Relaxed point defects in LiSGe (R-3m)

Each is one defect in a periodic cell, named by the atoms that it adds and removes. Nearby atoms may have rearranged, and its site needn't be the most stable one. Unless it was free, the lattice is the bulk crystal's, which may come from another functional.

S in place of one Li atom (Ge16Li15S17, charge +1), loosely relaxed in r2SCAN:
48
Lattice="6.1583 -1.1852 -8.2962 -2.0528 5.9259 -8.2962 8.2111 7.111 0" pbc="T T T"
Li 10.396 10.719 -15.542
S 6.172 5.885 -15.09
S 8.443 9.396 -15.058
Ge 6.123 5.929 -12.856
Ge 12.284 9.483 -12.864
Ge 8.185 9.471 -12.835
Ge 4.049 4.758 -12.171
Ge 6.116 8.295 -12.057
Ge 10.212 8.35 -12.058
Ge 8.111 4.783 -11.941
S 4.079 4.715 -9.965
S 8.205 11.815 -9.865
S 6.145 1.205 -9.799
S 6.177 8.227 -9.816
S 10.288 8.26 -9.821
S 8.145 4.728 -9.724
Li 2.065 3.55 -9.564
Li 4.094 7.051 -9.589
Li 10.245 3.555 -9.381
Li 12.34 7.074 -9.368
Li 6.147 10.594 -9.422
Li 8.233 7.093 -9.346
Li 6.055 3.594 -9.205
Li -0.21 4.817 -7.383
Li 1.921 8.311 -7.367
Li 6.201 8.15 -7.315
Li 10.361 8.419 -7.288
Li 6.241 1.211 -7.226
Li 8.549 4.866 -7.185
S 4.142 0.093 -6.817
S 3.932 4.762 -6.759
S 8.334 7.233 -6.755
S 6.188 10.506 -6.798
S 6.648 3.511 -6.718
S 3.913 6.852 -6.676
S 2.02 3.857 -6.65
Ge 4.075 0.008 -4.582
Ge 6.197 3.558 -4.544
Ge 8.194 7.137 -4.52
Ge 4.058 7.098 -4.358
Ge 1.992 3.582 -4.348
Ge 4.081 2.388 -3.821
Ge 6.13 5.926 -3.768
Ge 10.209 5.938 -3.812
Ge -0.101 2.385 -3.726
S 4.117 2.368 -1.577
S 6.166 5.894 -1.535
Li 2.045 1.172 -1.153

S in place of one Li atom (Ge16Li15S17, charge -1), loosely relaxed in r2SCAN:
48
Lattice="6.1583 -1.1852 -8.2962 -2.0528 5.9259 -8.2962 8.2111 7.111 0" pbc="T T T"
Li 10.337 10.677 -15.547
S 6.078 6.213 -15.122
Ge 6.228 5.86 -12.923
Ge 8.277 9.39 -12.856
Ge 12.38 9.405 -12.869
Ge 2.133 5.811 -12.835
Ge 8.267 4.628 -12.246
Ge 4.194 4.662 -12.151
Ge 6.196 8.213 -12.091
Ge 10.305 8.217 -12.073
Ge 8.255 11.758 -12.063
S 4.252 4.718 -9.963
S 8.237 4.727 -9.952
S 6.152 8.289 -9.853
S 2.118 8.205 -9.809
S 10.247 8.434 -9.829
S 8.195 11.843 -9.833
S 6.065 1.094 -9.743
Li 8.225 7.098 -9.478
Li 10.239 3.49 -9.421
Li 12.213 7.073 -9.382
Li 6.139 10.658 -9.381
Li 6.202 3.516 -9.345
Li 2.198 3.813 -9.262
Li 4.169 6.962 -9.176
Li 8.195 4.767 -7.281
Li 10.312 8.092 -7.342
Li 6.324 8.466 -7.27
Li 6.059 1.371 -7.218
Li 0.172 5.039 -7.239
Li 2.044 8.431 -7.241
S 2.639 4.939 -7.035
S 4.155 0.001 -6.778
S 6.137 3.696 -6.78
S 10.282 3.693 -6.792
S 8.227 7.123 -6.76
S 4.196 7.574 -6.75
S 6.276 10.818 -6.799
S 1.623 3.191 -6.521
Ge 6.23 3.464 -4.592
Ge 4.187 7.043 -4.604
Ge 8.266 6.986 -4.521
Ge 2.059 3.348 -4.324
Ge 4.175 2.26 -3.755
Ge 6.178 5.821 -3.809
Ge -0.034 2.235 -3.674
S 6.112 5.902 -1.563
Li 2.044 1.179 -1.052

S in place of one Ge atom (Ge15Li16S17, charge +2), relaxed in r2SCAN:
48
Lattice="6.1583 -1.1852 -8.2962 -2.0528 5.9259 -8.2962 8.2111 7.111 0" pbc="T T T"
Li 10.204 10.648 -15.532
S 6.128 5.9 -15.038
S 8.172 9.475 -15.046
Ge 6.256 5.958 -12.859
Ge 12.29 9.343 -12.85
Ge 8.173 9.452 -12.827
S 4.064 4.738 -12.159
Ge 8.213 4.681 -12.022
Ge 6.091 8.319 -12.027
Ge 10.171 8.308 -12.024
Ge 8.145 11.814 -12.019
S 4.076 4.732 -10.108
S 6.156 1.174 -9.803
S 8.19 4.721 -9.811
S 6.151 8.294 -9.81
S 10.255 8.257 -9.808
S 8.209 11.835 -9.802
Li 2.025 3.505 -9.393
Li 6.154 3.537 -9.381
Li 4.099 7.129 -9.379
Li 8.192 7.094 -9.351
Li 12.315 7.082 -9.41
Li 6.144 10.659 -9.388
Li 10.249 3.556 -9.349
Li 6.158 1.218 -7.221
Li -0.001 4.707 -7.221
Li 8.195 4.758 -7.203
Li 2.038 8.308 -7.225
Li 6.132 8.282 -7.222
Li 10.24 8.276 -7.24
Li 4.087 4.745 -6.922
S 2.05 3.53 -6.773
S 6.138 3.568 -6.773
S 4.072 7.108 -6.773
S 8.191 7.126 -6.752
S 4.126 -0.013 -6.747
S 6.124 10.687 -6.735
Ge 4.007 0.029 -4.568
Ge 2.075 3.504 -4.547
Ge 6.161 3.576 -4.543
Ge 4.109 7.115 -4.543
Ge 8.203 7.13 -4.531
Ge 0.012 2.388 -3.722
Ge 4.132 2.394 -3.727
Ge 6.129 5.944 -3.745
S 4.098 2.375 -1.513
S 6.147 5.906 -1.523
Li 2.051 1.169 -1.095

S in place of one Ge atom (Ge15Li16S17, charge -2), loosely relaxed in r2SCAN:
48
Lattice="6.1583 -1.1852 -8.2962 -2.0528 5.9259 -8.2962 8.2111 7.111 0" pbc="T T T"
Li 10.333 10.72 -15.353
Li 8.078 7.059 -15.326
S 8.264 9.489 -15.055
S 6.099 5.907 -15.011
Ge 12.203 9.247 -13
Ge 8.152 9.423 -12.806
S 2.911 4.077 -12.36
Ge 10.141 8.163 -12.091
Ge 7.808 4.756 -11.988
Ge 5.312 5.556 -12.032
Ge 6.197 8.037 -12.01
S 6.206 1.21 -9.869
Li 2.507 3.828 -9.936
S 0.188 4.818 -9.896
S 10.367 8.414 -9.875
S 8.459 4.757 -9.785
S 2.112 8.27 -9.839
S 6.313 8.471 -9.765
S 4.672 5.02 -9.733
Li 8.293 7.14 -9.381
Li 12.352 7.141 -9.432
Li 6.325 10.796 -9.436
Li 6.424 3.548 -9.254
Li 10.423 3.497 -9.316
Li 4.234 7.283 -9.311
Li 4.204 4.814 -7.351
Li 8.246 4.73 -7.264
Li 6.168 8.172 -7.306
Li 10.163 8.445 -7.34
Li 0.049 4.829 -7.182
Li 6.218 1.181 -7.086
S 4.018 0.137 -6.909
S 6.234 10.559 -6.894
S 2.111 3.637 -6.785
S 6.187 3.575 -6.72
S 4.062 7.14 -6.71
S 8.239 7.093 -6.745
Ge 3.78 0.026 -4.716
Ge 6.298 3.473 -4.477
Ge 2.09 3.575 -4.55
Ge 3.835 6.95 -4.483
Ge 7.978 7.101 -4.508
Ge 0.005 2.414 -3.8
Ge 4.176 2.351 -3.777
Ge 9.995 5.911 -3.783
Ge 5.964 5.841 -3.749
S 6.261 5.953 -1.522
Li 2.09 1.214 -0.836

S in place of one Ge atom (Ge15Li16S17, charge -4), loosely relaxed in r2SCAN:
48
Lattice="6.1583 -1.1852 -8.2962 -2.0528 5.9259 -8.2962 8.2111 7.111 0" pbc="T T T"
Li 10.346 10.678 -15.062
S 6.194 5.939 -15.047
S 8.217 9.489 -15.011
Ge 4.801 3.223 -13.079
Ge 8.091 9.306 -12.728
Ge 5.703 5.628 -12.642
S 10.851 10.88 -12.508
Ge 10.272 8.251 -12.105
Ge 7.98 4.647 -12.008
Ge 6.069 8.143 -12.038
Li 2.433 3.703 -9.98
S 0.176 4.827 -9.892
S 6.182 1.183 -9.797
S 8.379 4.721 -9.759
S 4.471 4.861 -9.79
S 2.137 8.285 -9.778
S 10.277 8.345 -9.79
S 6.239 8.402 -9.773
Li 8.244 7.115 -9.428
Li 12.297 7.123 -9.353
Li 6.319 10.789 -9.35
Li 10.403 3.531 -9.26
Li 6.277 3.557 -9.317
Li 4.23 7.096 -9.341
Li 0.173 4.806 -7.396
Li 4.19 4.757 -7.418
Li 10.189 8.396 -7.309
Li 6.207 1.176 -7.191
Li 8.21 4.744 -7.209
Li 2.047 8.287 -7.085
Li 6.147 8.346 -7.138
S 6.321 10.732 -6.895
S 4.061 0.115 -6.837
S 6.186 3.543 -6.689
S 2.123 3.582 -6.684
S 4.111 7.111 -6.689
S 8.186 7.114 -6.731
Ge 3.852 -0.06 -4.6
Ge 7.946 7.067 -4.466
Ge 1.982 3.427 -4.44
Ge 6.15 3.485 -4.437
Ge 3.844 7.014 -4.437
Ge -0.224 2.384 -3.774
Ge 5.904 5.847 -3.758
Ge 9.983 5.861 -3.82
Ge 4.088 2.31 -3.731
S 6.232 5.934 -1.524
Li 2.085 1.229 -0.967

S in place of one Ge atom (Ge15Li16S17, charge +1, atomic moments summing to 0.5 μB), loosely relaxed in r2SCAN:
48
Lattice="6.1583 -1.1852 -8.2962 -2.0528 5.9259 -8.2962 8.2111 7.111 0" pbc="T T T"
Li 10.227 10.666 -15.521
S 8.194 9.487 -15.051
S 6.138 5.917 -15.037
Ge 6.245 5.949 -12.819
Ge 12.273 9.303 -12.834
Ge 8.207 9.493 -12.821
S 3.974 4.678 -12.193
Ge 8.212 4.685 -12.047
Ge 6.155 8.325 -12.045
Ge 10.173 8.254 -12.038
S 4.044 4.713 -10.131
S 6.146 1.172 -9.8
S 8.191 4.713 -9.817
S 6.147 8.291 -9.813
S 10.245 8.252 -9.81
S 8.193 11.842 -9.803
Li 2.008 3.508 -9.409
Li 6.137 3.547 -9.406
Li 10.247 3.548 -9.355
Li 4.096 7.107 -9.405
Li 8.182 7.084 -9.356
Li 12.307 7.081 -9.392
Li 6.139 10.651 -9.386
Li 6.167 1.217 -7.206
Li -0.002 4.737 -7.211
Li 8.21 4.763 -7.213
Li 2.037 8.308 -7.204
Li 6.14 8.293 -7.218
Li 10.254 8.285 -7.233
Li 4.094 4.744 -6.922
S 2.051 3.544 -6.777
S 6.154 3.58 -6.778
S 4.083 7.108 -6.776
S 8.202 7.134 -6.753
S 4.126 0.001 -6.736
S 6.136 10.692 -6.731
Ge 3.981 0.051 -4.537
Ge 2.069 3.519 -4.539
Ge 6.201 3.581 -4.534
Ge 4.097 7.069 -4.532
Ge 8.19 7.127 -4.521
Ge 6.146 5.946 -3.754
Ge 0.006 2.369 -3.728
Ge 4.139 2.409 -3.741
Ge 10.206 5.929 -3.737
S 4.093 2.365 -1.515
S 6.143 5.905 -1.52
Li 2.046 1.172 -1.064

S in place of one Ge atom (Ge15Li16S17, charge -1, atomic moments summing to 0.6 μB), relaxed in r2SCAN:
48
Lattice="6.1583 -1.1852 -8.2962 -2.0528 5.9259 -8.2962 8.2111 7.111 0" pbc="T T T"
Li 10.283 10.691 -15.546
Li 8.005 7.015 -15.311
S 8.229 9.455 -15.065
S 6.009 5.86 -14.848
Ge 12.104 9.28 -13.02
Ge 8.075 9.394 -12.831
S 3.31 4.34 -12.35
Ge 10.08 8.193 -12.084
Ge 5.617 5.602 -12.016
Ge 6.074 8.117 -11.983
Ge 7.973 4.64 -11.944
Li 2.624 3.914 -9.971
S 6.185 1.212 -9.866
S 0.247 4.815 -9.903
S 10.374 8.499 -9.895
S 8.54 4.753 -9.761
S 2.073 8.219 -9.826
S 6.321 8.518 -9.776
S 4.848 5.107 -9.72
Li 12.315 7.161 -9.459
Li 8.301 7.163 -9.389
Li 6.344 10.846 -9.433
Li 4.232 7.321 -9.291
Li 6.486 3.523 -9.235
Li 10.145 8.457 -7.363
Li 4.226 4.815 -7.333
Li 6.141 8.163 -7.306
Li 8.24 4.731 -7.241
Li 6.151 1.156 -7.07
Li 0.021 4.785 -7.134
S 3.966 0.092 -6.939
S 6.167 10.55 -6.909
S 2.112 3.641 -6.769
S 8.224 7.096 -6.765
S 6.182 3.556 -6.705
S 4.019 7.142 -6.718
Ge 3.757 -0.077 -4.755
Ge 2.03 3.49 -4.546
Ge 6.16 3.453 -4.473
Ge 3.868 6.977 -4.495
Ge 7.986 7.095 -4.533
Ge 4.064 2.267 -3.763
Ge -0.102 2.397 -3.797
Ge 5.969 5.847 -3.769
Ge 9.997 5.881 -3.774
S 6.271 5.969 -1.548
Li 4.308 4.629 -1.029
Li 2.031 1.181 -0.805

S in place of one Ge atom (Ge15Li16S17, charge -3, atomic moments summing to 0.6 μB), loosely relaxed in r2SCAN:
48
Lattice="6.1583 -1.1852 -8.2962 -2.0528 5.9259 -8.2962 8.2111 7.111 0" pbc="T T T"
Li 10.367 10.673 -15.083
S 6.22 5.963 -15.02
S 8.228 9.493 -15.012
Ge 4.748 3.256 -13.002
Ge 5.808 5.584 -12.657
Ge 8.058 9.305 -12.745
S 10.804 10.846 -12.495
Ge 10.25 8.264 -12.078
Ge 8.032 4.628 -12.003
Ge 6.007 8.108 -12.03
Li 2.429 3.712 -9.975
S 0.165 4.823 -9.897
S 4.492 4.862 -9.86
S 6.161 1.182 -9.808
S 8.38 4.72 -9.765
S 2.117 8.275 -9.778
S 10.267 8.341 -9.788
S 6.22 8.384 -9.786
Li 8.229 7.108 -9.41
Li 10.393 3.525 -9.262
Li 6.284 3.557 -9.325
Li 4.21 7.085 -9.348
Li 12.282 7.103 -9.344
Li 6.313 10.79 -9.334
Li 4.211 4.771 -7.452
Li 0.219 4.832 -7.395
Li 10.2 8.399 -7.299
Li 6.208 1.182 -7.178
Li 8.217 4.746 -7.198
Li 2.081 8.296 -7.104
Li 6.164 8.382 -7.137
S 4.069 0.111 -6.827
S 6.399 10.79 -6.846
S 6.189 3.544 -6.698
S 2.153 3.593 -6.698
S 4.14 7.123 -6.7
S 8.196 7.125 -6.732
Ge 3.816 -0.084 -4.604
Ge 1.993 3.428 -4.468
Ge 6.092 3.458 -4.455
Ge 3.876 7.016 -4.454
Ge 7.913 7.087 -4.485
Ge -0.199 2.416 -3.765
Ge 9.932 5.866 -3.804
Ge 4.046 2.275 -3.722
Ge 5.902 5.838 -3.747
S 6.23 5.922 -1.52
Li 2.071 1.226 -0.966

One interstitial Li atom (Ge36Li37S36, charge +1), relaxed in r2SCAN:
109
Lattice="-4.1056 -9.4814 8.2962 -10.2639 -1.1852 -8.2962 0 -11.8517 -8.2962" pbc="T T T"
Ge -10.252 -15.419 -12.848
Ge -8.216 -11.846 -12.827
Ge -10.268 -8.3 -12.8
Ge -10.263 -13.036 -12.078
Ge -6.158 -13.034 -12.086
Ge -8.21 -9.489 -12.054
S -6.182 -13.081 -9.851
S -12.317 -16.603 -9.842
S -8.21 -16.62 -9.831
S -10.264 -13.087 -9.842
S -8.213 -9.587 -9.818
S -10.177 -5.861 -9.768
Li -10.272 -17.788 -9.363
Li -8.221 -14.254 -9.361
Li -12.32 -14.238 -9.371
Li -10.282 -10.726 -9.355
Li -6.137 -10.718 -9.368
Li -8.212 -7.282 -9.441
Li -8.21 -4.742 -8.303
Li -10.246 -20.091 -7.234
Li -12.306 -16.562 -7.229
Li -8.208 -16.578 -7.218
Li -2.014 -13.071 -7.237
Li -10.256 -13.027 -7.226
Li -6.154 -13.031 -7.228
Li -8.209 -9.453 -7.235
Li -4.071 -9.537 -7.236
Li -10.413 -6.026 -7.147
Li -6.006 -6.03 -7.143
Li -8.21 -2.201 -7.147
S -12.315 -21.23 -6.768
S -12.318 -14.196 -6.76
S -4.087 -14.219 -6.774
S -2.01 -10.708 -6.765
S -6.157 -10.648 -6.782
S -4.002 -7.178 -6.76
S -8.211 -7.022 -6.82
S -10.171 -3.621 -6.822
S -6.244 -3.621 -6.821
S -10.264 -17.73 -6.746
S -8.211 -14.212 -6.748
S -10.256 -10.654 -6.748
Ge -10.266 -17.78 -4.51
Ge -6.165 -17.779 -4.529
Ge -12.315 -14.228 -4.531
Ge -8.203 -14.226 -4.511
Ge -4.109 -14.223 -4.536
Ge -10.258 -10.671 -4.511
Ge -6.149 -10.673 -4.548
Ge -2.055 -10.672 -4.529
Ge -12.337 -7.115 -4.522
Ge -8.214 -7.095 -4.549
Ge -4.095 -7.121 -4.522
Ge -6.172 -3.568 -4.55
Ge -8.209 -18.961 -3.766
Ge -6.149 -15.408 -3.758
Ge -2.054 -15.403 -3.782
Ge -4.098 -11.853 -3.765
Ge -8.189 -11.847 -3.774
Ge -10.27 -8.293 -3.784
Ge -6.154 -8.298 -3.79
Ge -8.207 -4.737 -3.763
Ge -4.097 -4.741 -3.782
Ge -10.27 -15.396 -3.743
Ge -12.315 -11.869 -3.748
Ge -2.047 -8.3 -3.748
S -6.142 -8.272 -1.554
S -4.105 -18.982 -1.512
S -8.253 -18.921 -1.53
S -6.176 -15.41 -1.52
S -10.358 -15.342 -1.472
S -12.316 -11.942 -1.476
S -8.111 -11.793 -1.535
S -4.08 -11.834 -1.53
S -10.273 -8.309 -1.546
S -2.019 -8.278 -1.513
S -4.08 -4.745 -1.545
S -2.157 -1.117 -1.534
Li -6.193 -20.092 -1.059
Li -8.25 -16.557 -1.057
Li -4.111 -16.599 -1.065
Li -6.107 -13.042 -1.064
Li -10.112 -12.935 -1.148
Li -12.318 -9.512 -1.056
Li -4.09 -9.462 -1.066
Li -8.193 -9.434 -1.072
Li -6.139 -5.919 -1.068
Li -2.014 -5.907 -1.056
Li -4.14 -2.388 -1.068
Li -0.153 -2.266 -1.147
Li -4.126 -18.912 1.074
Li -6.124 -15.389 1.07
Li -8.249 -11.871 1.058
Li -4.124 -11.858 1.069
Li -6.174 -8.315 1.067
Li -2.071 -8.342 1.075
Li -4.156 -4.736 1.065
S -6.183 -13.032 1.546
S -8.244 -9.5 1.516
S -2.152 -5.983 1.536
S -6.182 -5.944 1.532
S -4.082 -16.549 1.557
S -4.122 -9.505 1.555
Ge -6.161 -13.035 3.783
Ge -8.22 -9.482 3.751
Ge -4.112 -9.481 3.791
Ge -6.172 -10.656 4.524
Ge -4.112 -7.107 4.549
Ge -4.088 -14.21 4.553

One Li vacancy (Ge36Li35S36, charge -1), relaxed in r2SCAN:
107
Lattice="-4.1056 -9.4814 8.2962 -10.2639 -1.1852 -8.2962 0 -11.8517 -8.2962" pbc="T T T"
Ge -10.262 -15.397 -12.842
Ge -8.224 -11.857 -12.839
Ge -10.266 -8.295 -12.817
Ge -10.263 -13.033 -12.076
Ge -6.168 -13.028 -12.055
Ge -8.216 -9.484 -12.053
S -10.26 -13.037 -9.874
S -12.31 -16.564 -9.816
S -8.206 -16.567 -9.818
S -6.172 -13.045 -9.819
S -8.227 -9.492 -9.817
S -10.277 -5.931 -9.815
Li -10.26 -17.748 -9.351
Li -6.174 -10.676 -9.352
Li -8.215 -7.119 -9.362
Li -10.258 -3.557 -9.37
Li -12.246 -14.175 -9.251
Li -8.277 -14.181 -9.252
Li -10.261 -10.751 -9.246
Li -10.259 -20.136 -7.232
Li -12.336 -16.589 -7.207
Li -8.201 -16.586 -7.206
Li -6.151 -13.037 -7.206
Li -2.033 -13.026 -7.231
Li -8.209 -9.455 -7.206
Li -4.106 -9.467 -7.229
Li -10.259 -5.927 -7.231
Li -6.141 -5.905 -7.235
Li -8.209 -2.36 -7.243
S -12.303 -21.326 -6.784
S -10.268 -17.779 -6.76
S -12.385 -14.257 -6.762
S -8.142 -14.253 -6.759
S -4.077 -14.205 -6.761
S -6.145 -10.652 -6.76
S -2.061 -10.657 -6.783
S -10.26 -10.566 -6.76
S -8.186 -7.075 -6.76
S -4.097 -7.099 -6.758
S -10.252 -3.559 -6.786
S -6.159 -3.541 -6.763
Ge -12.315 -14.225 -4.568
Ge -8.213 -14.219 -4.565
Ge -10.265 -10.664 -4.567
Ge -10.276 -17.772 -4.521
Ge -6.162 -17.77 -4.519
Ge -4.104 -14.223 -4.521
Ge -6.16 -10.674 -4.52
Ge -2.044 -10.669 -4.541
Ge -12.314 -7.106 -4.519
Ge -8.218 -7.109 -4.521
Ge -4.102 -7.113 -4.517
Ge -6.161 -3.552 -4.521
Ge -8.217 -18.955 -3.768
Ge -10.26 -15.389 -3.779
Ge -6.17 -15.39 -3.759
Ge -2.044 -15.395 -3.756
Ge -12.301 -11.856 -3.783
Ge -8.222 -11.852 -3.782
Ge -4.095 -11.846 -3.76
Ge -10.263 -8.307 -3.758
Ge -6.158 -8.294 -3.766
Ge -2.044 -8.297 -3.752
Ge -8.213 -4.732 -3.759
Ge -4.101 -4.734 -3.761
S -8.221 -18.965 -1.528
S -4.103 -18.959 -1.526
S -10.268 -15.408 -1.533
S -6.147 -15.414 -1.516
S -8.207 -11.85 -1.535
S -4.089 -11.858 -1.523
S -12.315 -11.845 -1.537
S -10.257 -8.268 -1.516
S -6.15 -8.296 -1.525
S -2.038 -8.312 -1.517
S -4.105 -4.742 -1.522
S -2.054 -1.183 -1.529
Li -6.161 -20.143 -1.069
Li -8.212 -16.589 -1.069
Li -4.087 -16.584 -1.06
Li -10.263 -13.036 -1.076
Li -6.149 -13.036 -1.068
Li -12.304 -9.474 -1.074
Li -8.211 -9.479 -1.071
Li -4.091 -9.49 -1.056
Li -6.165 -5.922 -1.06
Li -2.055 -5.941 -1.058
Li -4.113 -2.367 -1.06
Li -4.104 -18.974 1.065
Li -6.15 -15.398 1.069
Li -4.115 -11.858 1.086
Li -8.223 -11.839 1.057
Li -6.159 -8.301 1.071
Li -2.048 -8.268 1.09
Li -4.119 -4.72 1.076
S -4.12 -16.616 1.536
S -6.189 -13.029 1.534
S -8.214 -9.476 1.535
S -4.111 -9.473 1.534
S -6.15 -5.942 1.538
S -2.066 -5.889 1.539
Ge -6.15 -13.044 3.773
Ge -8.216 -9.484 3.776
Ge -4.098 -9.484 3.772
Ge -4.084 -14.211 4.536
Ge -6.154 -10.664 4.526
Ge -4.106 -7.103 4.53
